Relaxed structures from a DFT study of an ordered monolayer of the aminosilane C16H21NSi (O-H* + R-SiMe2(NMe2) → O-SiMe2R* + HNMe2, R = biphenyl-4-yl) on hydroxylated α-Al2O3(0001), with 15.3 bridging OH per nm²

They can include metastable forms, forms that only their symmetry keeps from distorting, and reference structures, such as a clean host or a free molecule. Many lattices were held, and may come from another functional. Learned potentials proposed many of the starting structures, and made any amorphous part.

A free molecule (16 C, 21 H, 1 N and 1 Si atoms), relaxed in rev-vdW-DF2:
39
pbc="F F F"
C 0.635 1.27 -4.62
N 0.056 0.967 -3.323
C -0.997 1.901 -2.953
Si 0.04 -0.638 -2.649
C -1.447 -1.661 -3.193
C 1.614 -1.523 -3.167
C -0.003 -0.43 -0.779
C -0.822 -1.209 0.055
C -0.807 -1.055 1.441
C 0.036 -0.113 2.053
C 0.859 0.67 1.224
C 0.836 0.513 -0.159
C 0.055 0.053 3.522
C -1.129 -0.029 4.274
C -1.111 0.126 5.659
C 0.093 0.365 6.324
C 1.278 0.449 5.59
C 1.26 0.296 4.205
H 1.048 2.297 -4.625
H -0.106 1.213 -5.447
H 1.458 0.58 -4.852
H -1.847 1.889 -3.67
H -1.39 1.662 -1.953
H -0.606 2.935 -2.923
H -1.409 -2.689 -2.797
H -2.397 -1.209 -2.866
H -1.473 -1.734 -4.292
H 1.68 -2.485 -2.633
H 1.638 -1.742 -4.246
H 2.51 -0.937 -2.912
H -1.49 -1.958 -0.38
H -1.441 -1.691 2.064
H 1.503 1.431 1.673
H 1.47 1.155 -0.779
H -2.08 -0.19 3.759
H -2.045 0.07 6.222
H 0.108 0.485 7.409
H 2.227 0.626 6.102
H 2.195 0.339 3.642

A free molecule (16 C, 21 H, 1 N and 1 Si atoms), relaxed in rev-vdW-DF2:
39
pbc="F F F"
C 2.135 0.366 3.381
N 0.721 0.71 3.454
C 0.516 2.143 3.291
Si -0.463 -0.393 2.791
C -0.074 -2.125 3.401
C -2.166 0.127 3.382
C -0.411 -0.366 0.904
C 0.564 -1.093 0.195
C 0.682 -1.005 -1.191
C -0.176 -0.18 -1.937
C -1.154 0.549 -1.241
C -1.265 0.457 0.146
C -0.054 -0.083 -3.408
C 1.208 -0.088 -4.028
C 1.324 0.005 -5.414
C 0.182 0.103 -6.211
C -1.078 0.108 -5.609
C -1.194 0.017 -4.223
H 2.284 -0.71 3.547
H 2.59 0.632 2.401
H 2.698 0.907 4.163
H 1.069 2.697 4.072
H -0.549 2.4 3.393
H 0.867 2.518 2.305
H -0.884 -2.81 3.102
H 0.862 -2.532 2.992
H 0 -2.142 4.499
H -2.476 1.117 3.015
H -2.195 0.153 4.483
H -2.92 -0.6 3.039
H 1.246 -1.759 0.732
H 1.433 -1.606 -1.709
H -1.82 1.217 -1.793
H -2.037 1.049 0.646
H 2.108 -0.139 -3.411
H 2.314 0.01 -5.874
H 0.273 0.175 -7.297
H -1.977 0.175 -6.224
H -2.185 -0.004 -3.763

A slab (21 Al, 28 C, 37 H, 36 O and 2 Si atoms), relaxed in rev-vdW-DF2 with the first 15 atoms held:
124
Lattice="2.6948 7.7793 0 -5.3896 6.2234 0 0 0 42" pbc="T T F"
Al -0.897 4.668 1
Al -5.389 6.224 1
Al -1.796 9.335 1
O -0.621 3.009 1.137
O -2.472 5.258 1.137
O 0.401 5.737 1.137
O -4.091 7.293 1.137
O -1.519 7.677 1.137
O 1.121 8.369 1.137
O -3.37 9.925 1.137
O -0.498 10.404 1.137
O -2.417 12.344 1.137
Al 0.899 2.594 2.002
Al -3.592 4.149 2.002
Al 0.001 7.261 2.002
Al -2.712 6.748 2.297
Al 0.908 9.839 2.3
Al -3.584 11.425 2.303
O -0.223 1.643 3.326
O -2.183 3.644 3.294
O 0.598 4.055 3.341
O -3.866 5.602 3.285
O -1.117 6.3 3.304
O 1.4 6.759 3.316
O -3.076 8.366 3.285
O -0.297 8.713 3.278
O -2.007 10.947 3.283
Al -0.93 4.679 4.132
Al -1.79 9.345 4.184
Al -5.357 6.235 4.35
Al -0.008 7.265 4.594
Al -0.886 11.9 4.601
Al 0.9 2.623 4.651
O -2.259 5.136 5.417
O -4.243 7.263 5.441
O 1.258 8.164 5.444
O -1.486 7.909 5.534
O -3.216 9.898 5.531
O -0.674 10.29 5.511
O -2.283 12.569 5.48
O 0.186 5.615 5.581
O -0.669 3.183 5.684
Al -2.759 6.788 6.24
Al 1.876 5.47 6.313
Al 0.967 9.602 6.346
Al -0.933 4.695 6.73
Al -1.865 9.434 6.815
O -2.12 5.71 7.65
O -2.869 8.107 7.62
O -0.27 9.458 7.725
O -2.645 10.845 7.727
O 1.156 6.639 7.796
H -3.824 8.228 7.801
O -0.388 1.455 7.872
H 0.957 4.008 8.183
O -0.004 4.217 8.195
H -0.371 2.327 8.348
H 0.651 5.961 8.316
H -2.284 11.421 8.443
H -1.999 6.105 8.53
H -0.071 9.17 8.654
Al 1.931 7.796 8.925
O -2.256 13.001 9.69
H -2.566 3.566 9.854
H -1.437 4.918 10
H -2.52 7.562 9.983
O 0.806 8.53 10.053
H -4.232 7.897 10.234
C -2.286 4.422 10.489
C -3.368 7.351 10.65
H -1.936 9.658 10.692
Si -3.775 5.525 10.821
H -1.902 4.029 11.442
H 0.385 6.05 11.468
H -0.099 2.645 11.631
H -3.163 7.805 11.625
Si 0.161 8.524 11.58
C -1.349 9.633 11.623
H -1.294 6.518 11.729
H -1.027 10.65 11.868
C -0.264 6.747 12.021
H -3.276 11.714 12.315
H -2.019 9.321 12.441
C -4.279 5.238 12.622
C -0.337 2.351 12.656
C 1.285 9.26 12.9
H -0.156 6.521 13.093
C -2.662 12.232 13.054
H -2.623 6.44 13.364
H -4.064 9.685 13.448
C -3.482 5.817 13.629
C 0.469 2.827 13.689
C 0.985 8.986 14.246
C -2.981 12.098 14.404
H 0.146 8.326 14.498
H 1.536 5.285 14.697
H -2.47 8.915 14.834
C 0.217 2.471 15.025
C -3.769 5.657 14.981
C -0.928 1.698 15.286
C -2.207 12.719 15.396
H -3.152 6.177 15.72
C -2.834 9.04 15.858
C -4.217 8.99 16.115
H -1.145 1.389 16.312
H 0.649 6.421 16.37
H -0.849 9.27 16.665
C -2.622 12.728 16.814
C -1.917 9.223 16.892
C 1.404 6.488 17.159
C 0.744 2.913 17.446
H -3.308 5.052 17.616
H -0.326 2.904 17.671
C -4.376 5.061 17.854
C -2.361 9.351 18.21
C 0.995 6.599 18.487
C -3.729 9.311 18.481
H -0.073 6.602 18.724
H -1.642 9.497 19.02
C -2.088 12.949 19.182
C 1.942 6.722 19.505
H -4.088 9.43 19.506
H -4.033 5.258 19.971
H 1.624 6.815 20.546

A slab (21 Al, 9 H and 36 O atoms), relaxed in rev-vdW-DF2 with the first 15 atoms held:
66
Lattice="2.6948 7.7793 0 -5.3896 6.2234 0 0 0 42" pbc="T T F"
Al -0.897 4.668 1
Al -5.389 6.224 1
Al -1.796 9.335 1
O -0.621 3.009 1.137
O -2.472 5.258 1.137
O 0.401 5.737 1.137
O -4.091 7.293 1.137
O -1.519 7.677 1.137
O 1.121 8.369 1.137
O -3.37 9.925 1.137
O -0.498 10.404 1.137
O -2.417 12.344 1.137
Al 0.899 2.594 2.002
Al -3.592 4.149 2.002
Al 0.001 7.261 2.002
Al -2.711 6.748 2.297
Al 0.907 9.839 2.299
Al -3.584 11.425 2.303
O -0.222 1.644 3.324
O -2.183 3.645 3.294
O 0.6 4.056 3.341
O -3.865 5.603 3.283
O -1.114 6.299 3.305
O 1.401 6.76 3.315
O -3.077 8.364 3.286
O -0.3 8.714 3.279
O -2.007 10.946 3.284
Al -0.927 4.676 4.137
Al -1.792 9.344 4.184
Al -5.358 6.235 4.348
Al 0.897 2.619 4.649
Al -0.009 7.265 4.598
Al -0.881 11.904 4.598
O -2.255 5.143 5.415
O -4.244 7.261 5.443
O 1.257 8.178 5.435
O -1.494 7.902 5.538
O -3.219 9.889 5.531
O -0.678 10.294 5.515
O -2.28 12.569 5.474
O 0.195 5.62 5.587
O -0.673 3.198 5.671
Al -2.767 6.776 6.253
Al 0.946 9.618 6.331
Al -3.497 11.676 6.303
Al -0.924 4.705 6.735
Al -1.873 9.403 6.816
O -2.887 8.093 7.641
O -2.125 5.688 7.654
O -0.286 9.399 7.714
O -2.618 10.833 7.721
O -0.412 1.557 7.834
O 1.254 6.648 7.757
H -3.846 8.226 7.787
H 0.964 4.067 8.234
O -0.004 4.233 8.211
H -0.352 2.45 8.273
H 0.675 6.062 8.304
H -2.167 11.434 8.357
H -2.111 6.028 8.563
H -0.106 9.023 8.615
Al 2.032 7.85 8.825
O -4.599 5.512 9.398
O 0.74 8.209 9.965
H -4.318 5.53 10.323
H 0.822 8.722 10.781

A slab (28 Al, 28 C, 40 H, 48 O and 2 Si atoms), relaxed in rev-vdW-DF2 with the first 20 atoms held:
146
Lattice="-8.9827 3.1117 0 -2.6948 -7.7793 0 0 0 42" pbc="T T F"
Al -3.592 -3.111 1
Al -8.084 -1.556 1
Al 0.001 0 1
Al -4.49 1.556 1
O -4.269 -7.189 1.137
O -8.76 -5.633 1.137
O -5.887 -5.154 1.137
O -3.316 -4.77 1.137
O -10.379 -3.598 1.137
O -7.807 -3.214 1.137
O -5.167 -2.522 1.137
O -2.294 -2.043 1.137
O -9.658 -0.966 1.137
O -6.785 -0.487 1.137
O -4.214 -0.102 1.137
O -8.705 1.453 1.137
Al -1.796 -5.186 2.002
Al -6.287 -3.63 2.002
Al -2.694 -0.518 2.002
Al -7.185 1.038 2.002
Al -4.489 -5.704 2.299
Al -8.983 -4.148 2.299
Al -5.392 -1.038 2.3
Al -9.878 0.519 2.304
O -2.916 -6.158 3.304
O -7.402 -4.597 3.293
O -4.885 -4.108 3.298
O -2.083 -3.738 3.297
O -9.381 -2.562 3.303
O -6.571 -2.178 3.306
O -3.814 -1.489 3.295
O -1.297 -0.993 3.304
O -8.295 0.062 3.308
O -5.791 0.551 3.291
O -2.969 0.934 3.295
O -7.468 2.493 3.291
Al -11.666 -4.67 4.184
Al -3.595 -3.107 4.173
Al -8.088 -1.564 4.204
Al -4.492 1.554 4.159
Al -1.802 -5.185 4.638
Al -6.292 -3.628 4.64
Al -2.694 -0.51 4.641
Al -7.182 1.025 4.644
O -8.579 -5.732 5.468
O -6.063 -5.259 5.481
O -3.323 -4.572 5.528
O -10.593 -3.691 5.525
O -7.793 -2.985 5.53
O -4.999 -2.64 5.531
O -2.477 -2.162 5.475
O -9.469 -1.079 5.481
O -6.953 -0.613 5.548
O -4.223 0.122 5.471
O -8.708 1.68 5.48
O -4.077 -7.29 5.551
Al -8.999 -4.129 6.441
Al -9.869 0.503 6.387
Al -4.514 -5.703 6.457
Al -5.365 -1.033 6.459
Al -7.225 -6.183 6.721
Al -3.594 -3.113 6.761
Al -8.074 -1.563 6.843
Al -0.016 0.005 6.797
O -5.692 -6.685 7.568
O -10.13 -5.171 7.581
O -7.611 -4.654 7.608
O -2.048 -3.601 7.604
O -3.972 -1.562 7.616
H -3.214 -0.932 7.638
O -8.507 0.018 7.627
O -5.628 0.458 7.632
O -4.736 -4.228 7.677
H -6.881 -3.999 7.674
O -9.266 -2.663 7.67
H -10.162 -2.252 7.66
O -1.153 -1.156 7.657
H -7.745 0.647 7.653
O -3.107 -6.35 7.94
O -6.624 -1.966 7.931
H -0.715 -1.541 8.44
H -5.574 -6.531 8.517
H -9.874 -4.883 8.474
H -1.942 -3.316 8.529
H -5.267 0.206 8.499
H -4.416 -4.385 8.586
Si -3.167 -6.514 9.602
H -6.668 -4.893 9.575
Si -6.571 -1.8 9.606
H -2.213 -0.535 9.751
H -6.823 0.673 9.763
H -4.166 -2.537 10.029
H -10.017 -1.264 10.023
H -4.319 -0.78 10.032
H -9.774 -4.08 10.135
H -8.381 -0.093 10.071
H -8.164 2.26 10.133
C -7.305 -0.187 10.25
C -2.043 0.434 10.237
H -2.974 1.017 10.185
C -4.831 -1.711 10.307
C -10.79 -4.445 10.361
C -7.147 -4.548 10.49
C -3.029 -4.939 10.657
C -1.84 -4.186 10.742
C -7.345 -3.171 10.683
H -4.784 1.218 11.183
H -7.1 -0.101 11.33
H -1.907 0.254 11.313
C -7.594 -5.498 11.406
H -4.951 -1.716 11.405
H -10.907 -4.345 11.455
H -4.915 -5.285 11.689
C -3.971 -4.739 11.686
C -1.621 -3.268 11.771
H -9.654 0.385 11.815
C -7.964 -2.805 11.898
H -8.122 -1.752 12.141
C -8.231 -5.125 12.599
C -3.751 -3.839 12.726
H -1.154 -0.764 12.692
C -8.387 -3.749 12.836
C -2.573 -3.078 12.791
H -4.531 0.149 13.069
H -4.536 -3.702 13.474
C -6.071 1.617 13.506
C -5.468 0.348 13.598
C -1.647 -0.91 13.654
H -8.848 -3.403 13.766
C -2.374 -2.091 13.877
H -10.438 -4.966 14.174
C -7.246 1.844 14.243
H -3.696 -6.78 14.417
H -5.564 -1.642 14.413
C -6.043 -0.662 14.368
C -1.544 0.075 14.635
C -7.815 0.838 15.025
C -7.221 -0.424 15.081
C -2.938 -2.282 15.152
H -3.471 -3.21 15.372
H -8.738 1.037 15.574
H -7.672 -1.22 15.678
C -2.133 -0.119 15.885
C -2.814 -1.311 16.144
H -2.058 0.65 16.656
H -3.262 -1.482 17.125

A slab (28 Al, 28 C, 40 H, 48 O and 2 Si atoms), relaxed in rev-vdW-DF2 with the first 20 atoms held:
146
Lattice="-8.9827 3.1117 0 -2.6948 -7.7793 0 0 0 42" pbc="T T F"
Al -3.592 -3.111 1
Al -8.084 -1.556 1
Al 0.001 0 1
Al -4.49 1.556 1
O -4.269 -7.189 1.137
O -8.76 -5.633 1.137
O -5.887 -5.154 1.137
O -3.316 -4.77 1.137
O -10.379 -3.598 1.137
O -7.807 -3.214 1.137
O -5.167 -2.522 1.137
O -2.294 -2.043 1.137
O -9.658 -0.966 1.137
O -6.785 -0.487 1.137
O -4.214 -0.102 1.137
O -8.705 1.453 1.137
Al -1.796 -5.186 2.002
Al -6.287 -3.63 2.002
Al -2.694 -0.518 2.002
Al -7.185 1.038 2.002
Al -4.489 -5.704 2.296
Al -8.985 -4.149 2.301
Al -5.391 -1.037 2.299
Al -9.879 0.521 2.303
O -2.917 -6.156 3.303
O -7.404 -4.596 3.289
O -4.885 -4.102 3.292
O -2.072 -3.733 3.294
O -9.377 -2.56 3.299
O -6.571 -2.175 3.304
O -3.809 -1.49 3.297
O -1.292 -0.996 3.3
O -8.302 0.065 3.323
O -5.793 0.55 3.289
O -2.971 0.935 3.289
O -7.478 2.482 3.305
Al -2.696 -7.778 4.203
Al -3.583 -3.11 4.167
Al -8.086 -1.565 4.202
Al -4.495 1.555 4.154
Al -6.284 -3.623 4.634
Al -10.782 -2.085 4.634
Al -2.694 -0.509 4.636
Al -7.196 1.032 4.654
O -8.569 -5.737 5.459
O -6.054 -5.256 5.468
O -3.315 -4.527 5.486
O -10.57 -3.714 5.492
O -7.789 -2.984 5.525
O -5.001 -2.616 5.523
O -2.46 -2.133 5.501
O -9.472 -1.108 5.509
O -6.965 -0.606 5.547
O -4.223 0.128 5.467
O -1.386 0.465 5.533
O -8.743 1.667 5.547
Al -4.474 -5.691 6.415
Al -8.986 -4.148 6.408
Al -9.873 0.459 6.417
Al -5.378 -1.009 6.453
Al -7.194 -6.186 6.721
Al -3.62 -3.066 6.752
Al -8.073 -1.558 6.839
Al -0.032 0.001 6.845
O -10.102 -5.153 7.548
O -5.653 -6.684 7.556
O -3.075 -6.175 7.649
O -7.588 -4.66 7.614
O -4.757 -4.198 7.647
O -2.083 -3.492 7.62
O -3.987 -1.514 7.616
H -3.257 -0.849 7.636
O -8.527 0.005 7.648
O -5.64 0.483 7.614
H -2.288 -5.58 7.669
H -6.822 -4.042 7.652
O -9.262 -2.67 7.676
H -7.788 0.657 7.68
O -6.612 -1.961 7.913
O -1.041 -0.985 8.064
H -5.506 -6.486 8.494
H -9.864 -5.062 8.483
H -4.359 -4.475 8.492
H -1.973 -3.114 8.509
H -8.929 -2.996 8.536
H -5.334 0.239 8.503
Si -6.488 -1.922 9.591
H -4.281 -6.121 9.732
H -6.414 -4.942 9.697
Si -0.897 -0.71 9.698
H -10.009 -0.837 9.787
H -10.616 -3.85 9.908
H -4.085 -1.352 10.019
H -8.044 0.005 10.047
H -6.359 0.534 10.038
H -4.289 -3.109 10.065
H -3.011 0.617 10.166
H -7.359 2.25 10.245
C -4.622 -7.013 10.28
C -10.892 -4.827 10.337
C -4.777 -2.154 10.301
C -7.029 -0.287 10.332
C -7.052 -4.614 10.516
C -7.422 -3.258 10.595
C -1.521 -3.504 10.657
C -1.496 -2.111 10.864
H -4.449 -6.783 11.343
H -2.219 -5.437 11.304
H -4.514 1.172 11.326
C -7.485 -5.557 11.441
H -11.024 -4.673 11.42
H -4.917 -2.123 11.396
H -6.969 -0.349 11.431
C -2.176 -4.371 11.537
C -8.192 -2.895 11.72
H -8.462 -1.851 11.887
C -2.037 -1.67 12.093
H -1.991 -0.616 12.371
C -8.313 -5.198 12.515
C -2.817 -3.892 12.687
C -8.621 -3.838 12.659
C -2.677 -2.528 12.98
C -6.176 1.526 13.39
H -9.193 -3.503 13.53
H -4.358 0.356 13.46
H -8.154 2.397 13.477
H -2.208 -6.367 13.631
C -3.639 -4.761 13.556
H -5.302 -3.378 13.63
C -5.408 0.407 13.758
C -7.523 1.564 13.793
H -3.098 -2.129 13.909
C -3.187 -6.023 13.969
C -4.902 -4.327 13.997
C -5.963 -0.623 14.516
C -8.087 0.52 14.526
C -3.949 -6.812 14.832
H -5.343 -1.471 14.816
H -9.148 0.553 14.788
C -5.666 -5.115 14.856
C -7.307 -0.577 14.897
H -6.653 -4.769 15.174
H -0.87 -0.001 15.165
C -5.187 -6.355 15.288
H -7.744 -1.395 15.475
H -3.091 0.813 15.967

A slab (28 Al, 28 C, 40 H, 48 O and 2 Si atoms), relaxed in rev-vdW-DF2 with the first 20 atoms held:
146
Lattice="-8.9827 3.1117 0 -2.6948 -7.7793 0 0 0 42" pbc="T T F"
Al -3.592 -3.111 1
Al -8.084 -1.556 1
Al 0.001 0 1
Al -4.49 1.556 1
O -4.269 -7.189 1.137
O -8.76 -5.633 1.137
O -5.887 -5.154 1.137
O -3.316 -4.77 1.137
O -10.379 -3.598 1.137
O -7.807 -3.214 1.137
O -5.167 -2.522 1.137
O -2.294 -2.043 1.137
O -9.658 -0.966 1.137
O -6.785 -0.487 1.137
O -4.214 -0.102 1.137
O -8.705 1.453 1.137
Al -1.796 -5.186 2.002
Al -6.287 -3.63 2.002
Al -2.694 -0.518 2.002
Al -7.185 1.038 2.002
Al -4.491 -5.704 2.297
Al -8.983 -4.15 2.301
Al -5.39 -1.036 2.299
Al -9.878 0.52 2.302
O -2.918 -6.158 3.305
O -7.404 -4.596 3.29
O -4.886 -4.102 3.29
O -2.072 -3.732 3.293
O -9.378 -2.561 3.295
O -6.57 -2.175 3.303
O -3.808 -1.488 3.294
O -1.292 -0.995 3.303
O -8.302 0.064 3.325
O -5.791 0.549 3.292
O -2.971 0.934 3.294
O -7.478 2.48 3.307
Al -3.588 -3.106 4.162
Al -8.082 -1.57 4.2
Al 0 -0.001 4.206
Al -4.495 1.557 4.167
Al -6.285 -3.623 4.637
Al -10.783 -2.094 4.626
Al -2.694 -0.502 4.635
Al -7.188 1.033 4.656
O -6.055 -5.257 5.467
O -3.312 -4.522 5.476
O -10.563 -3.72 5.49
O -7.788 -2.981 5.523
O -4.998 -2.611 5.515
O -2.463 -2.128 5.497
O -9.47 -1.119 5.496
O -4.216 0.119 5.479
O -1.39 0.468 5.55
O -8.748 1.673 5.55
O -5.869 2.033 5.468
O -6.967 -0.602 5.554
Al -4.474 -5.667 6.423
Al -8.974 -4.157 6.41
Al -9.875 0.439 6.36
Al -5.377 -1.012 6.464
Al -7.159 -6.203 6.747
Al -3.622 -3.087 6.748
Al -8.073 -1.547 6.844
Al -2.721 -7.757 6.852
O -5.621 -6.551 7.637
O -3.048 -6.14 7.628
H -2.258 -5.55 7.649
O -10.115 -5.161 7.56
O -7.587 -4.662 7.602
O -4.779 -4.175 7.618
H -6.813 -4.055 7.65
O -2.067 -3.467 7.599
O -4 -1.557 7.635
O -8.552 0.039 7.634
O -5.612 0.476 7.63
O -9.256 -2.667 7.675
H -3.173 -1.043 7.687
H -7.81 0.69 7.667
O -6.614 -1.939 7.911
H -2.457 0.427 7.949
O -1.135 -0.846 8.128
H -9.875 -5.057 8.494
H -4.508 -4.523 8.485
H -1.932 -3.14 8.504
H -8.925 -2.986 8.539
H -5.297 0.248 8.521
Si -6.492 -1.908 9.594
H -6.453 -4.965 9.662
H -4.233 -6.015 9.777
H -9.985 -0.727 9.833
Si -0.911 -0.6 9.78
H -10.574 -3.814 9.908
H -4.264 -3.055 10.023
H -8.055 0.023 10.035
H -6.369 0.545 10.028
H -4.108 -1.29 10.066
H -2.976 0.792 10.158
C -4.595 -6.885 10.341
C -4.779 -2.126 10.302
C -7.042 -0.272 10.325
H -7.364 2.268 10.255
C -10.87 -4.778 10.354
C -7.069 -4.615 10.49
C -7.423 -3.254 10.585
C -1.513 -3.406 10.701
C -1.511 -2.015 10.92
H -2.179 -5.357 11.33
H -4.545 1.174 11.3
H -4.445 -6.669 11.411
C -7.502 -5.553 11.423
H -10.973 -4.604 11.437
H -4.925 -2.146 11.396
H -6.987 -0.326 11.425
C -2.154 -4.293 11.572
C -8.172 -2.887 11.723
H -8.43 -1.839 11.898
C -2.074 -1.589 12.144
H -2.058 -0.533 12.419
C -8.308 -5.189 12.511
C -8.598 -3.826 12.666
C -2.808 -3.832 12.723
C -2.701 -2.466 13.022
H -4.368 0.351 13.443
C -6.176 1.538 13.386
H -9.153 -3.488 13.546
H -8.145 2.427 13.486
C -3.616 -4.724 13.584
H -5.32 -3.39 13.625
H -11.122 -3.175 13.69
C -5.416 0.41 13.746
C -7.52 1.587 13.794
H -3.139 -2.082 13.949
C -3.134 -5.971 14.008
C -4.899 -4.327 13.999
C -5.978 -0.619 14.501
C -8.091 0.543 14.524
C -5.658 -5.138 14.842
H -5.365 -1.474 14.793
H -9.15 0.585 14.79
C -3.89 -6.783 14.855
C -7.32 -0.562 14.886
H -6.66 -4.822 15.14
H -0.79 0.04 15.195
C -5.152 -6.364 15.282
H -7.762 -1.379 15.462
H -3.052 0.785 15.947

A slab (28 Al, 12 H and 48 O atoms), relaxed in rev-vdW-DF2 with the first 20 atoms held:
88
Lattice="-8.9827 3.1117 0 -2.6948 -7.7793 0 0 0 42" pbc="T T F"
Al -3.592 -3.111 1
Al -8.084 -1.556 1
Al 0.001 0 1
Al -4.49 1.556 1
O -4.269 -7.189 1.137
O -8.76 -5.633 1.137
O -5.887 -5.154 1.137
O -3.316 -4.77 1.137
O -10.379 -3.598 1.137
O -7.807 -3.214 1.137
O -5.167 -2.522 1.137
O -2.294 -2.043 1.137
O -9.658 -0.966 1.137
O -6.785 -0.487 1.137
O -4.214 -0.102 1.137
O -8.705 1.453 1.137
Al -1.796 -5.186 2.002
Al -6.287 -3.63 2.002
Al -2.694 -0.518 2.002
Al -7.185 1.038 2.002
Al -4.492 -5.706 2.299
Al -8.982 -4.148 2.301
Al -5.389 -1.036 2.3
Al -9.879 0.519 2.301
O -2.914 -6.156 3.301
O -7.405 -4.6 3.297
O -4.888 -4.114 3.296
O -2.08 -3.735 3.3
O -9.382 -2.555 3.298
O -6.568 -2.178 3.296
O -3.808 -1.491 3.301
O -1.296 -1.003 3.302
O -8.301 0.068 3.301
O -5.787 0.558 3.297
O -2.977 0.932 3.297
O -7.469 2.493 3.298
Al -11.676 -4.667 4.182
Al -3.595 -3.117 4.178
Al -8.082 -1.557 4.182
Al -4.491 1.556 4.181
Al -1.798 -5.185 4.638
Al -6.293 -3.629 4.64
Al -2.701 -0.523 4.641
Al -7.18 1.04 4.641
O -8.588 -5.734 5.511
O -6.082 -5.263 5.494
O -3.319 -4.56 5.52
O -10.578 -3.693 5.516
O -7.808 -2.99 5.501
O -4.972 -2.635 5.497
O -2.468 -2.161 5.516
O -9.472 -1.068 5.499
O -6.958 -0.597 5.501
O -4.22 0.119 5.499
O -1.397 0.47 5.51
O -8.698 1.685 5.505
Al -4.53 -5.723 6.429
Al -5.367 -1.042 6.443
Al -9.851 0.517 6.414
Al -8.995 -4.122 6.47
Al -2.72 -7.755 6.784
Al -7.239 -6.189 6.779
Al -3.61 -3.107 6.768
Al -8.054 -1.546 6.78
O -5.703 -6.705 7.618
O -4.769 -4.223 7.648
O -6.519 -2.041 7.61
O -3.208 -6.265 7.723
O -10.172 -5.084 7.67
O -7.619 -4.663 7.672
H -6.882 -4.013 7.729
O -2.062 -3.653 7.673
O -9.184 -2.639 7.695
O -3.979 -1.579 7.69
O -1.154 -1.142 7.673
H -3.223 -0.944 7.712
O -8.487 -0.007 7.669
O -5.666 0.438 7.661
H -7.723 0.616 7.726
H -2.6 -5.51 7.831
H -9.98 -2.073 7.757
H -5.494 -6.487 8.538
H -9.958 -4.683 8.531
H -4.495 -4.463 8.547
H -0.712 -1.416 8.497
H -5.307 0.179 8.527
H -1.933 -3.252 8.551
H -6.392 -1.849 8.551
